Relaxed surfaces of GeWO4 (Pnna)

Miller indices refer to the conventional cell with roughly a = 5.5 Å, b = 11.2 Å, c = 5.0 Å. A slab's termination, or an adsorbate's site, needn't be the most stable one. Unless it was free, the lattice is the bulk crystal's, which may come from another functional.

A (010) slab (8 Ge, 32 O and 8 W atoms), relaxed in r2SCAN with the first 12 atoms held:
48
Lattice="5.5611 0 0 0 9.9761 0 0 0 26.1091" pbc="T T F"
O 0.559 2.009 11.924
O 3.34 2.979 11.924
O 0.559 6.997 11.924
O 3.34 7.968 11.924
Ge 4.171 1.644 13.055
Ge 1.39 3.344 13.055
Ge 4.171 6.632 13.055
Ge 1.39 8.332 13.055
O 2.221 2.009 14.185
O 5.002 2.979 14.185
O 2.221 6.997 14.185
O 5.002 7.968 14.185
Ge 4.491 6.146 7.899
Ge 1.71 8.818 7.899
O 0.916 0.386 8.614
O 3.697 4.602 8.614
O 0.613 5.621 8.556
O 3.394 9.343 8.556
O 4.621 7.226 9.65
O 1.84 7.738 9.65
O 4.872 2.319 9.67
O 2.092 2.669 9.67
W 1.082 1.305 10.201
W 3.862 3.683 10.201
W 0.994 6.19 10.272
W 3.775 8.774 10.272
O 2.369 5.203 10.747
O 5.15 9.761 10.747
O 2.384 0.212 10.831
O 5.164 4.776 10.831
O 0.397 5.2 15.278
O 3.177 9.764 15.278
O 0.411 0.215 15.362
O 3.192 4.773 15.362
W 1.787 1.202 15.837
W 4.567 3.786 15.837
W 1.699 6.293 15.908
W 4.479 8.671 15.908
O 3.47 7.307 16.439
O 0.689 7.657 16.439
O 3.721 2.238 16.459
O 0.94 2.75 16.459
O 1.864 5.374 17.496
O 4.645 9.59 17.496
O 2.167 0.633 17.553
O 4.948 4.355 17.553
Ge 3.851 1.158 18.21
Ge 1.07 3.83 18.21

A (010) slab (4 Ge, 16 O and 4 W atoms), relaxed in r2SCAN with the first 10 atoms held:
24
Lattice="4.9881 0 0 0 5.5611 0 0 0 24.9351" pbc="T T F"
O 2.494 2.067 10.805
O 2.494 4.847 10.805
W 3.741 0.903 11.343
W 1.247 3.683 11.343
O 0 2.067 11.88
O 0 4.847 11.88
O 2.979 0.559 13.055
O 2.009 3.34 13.055
Ge 1.644 1.39 14.185
Ge 3.344 4.171 14.185
O 4.731 2.097 7.405
O 0.257 4.878 7.405
Ge 0.685 0.824 8.214
Ge 4.303 3.605 8.214
O 4.525 0.621 9.715
O 0.463 3.402 9.715
O 3.112 1.996 15.424
O 1.876 4.776 15.424
O 4.979 0.557 17.126
W 3.644 1.951 17.139
O 0.009 3.337 17.126
W 1.344 4.731 17.139
O 2.479 0.579 17.849
O 2.509 3.36 17.849
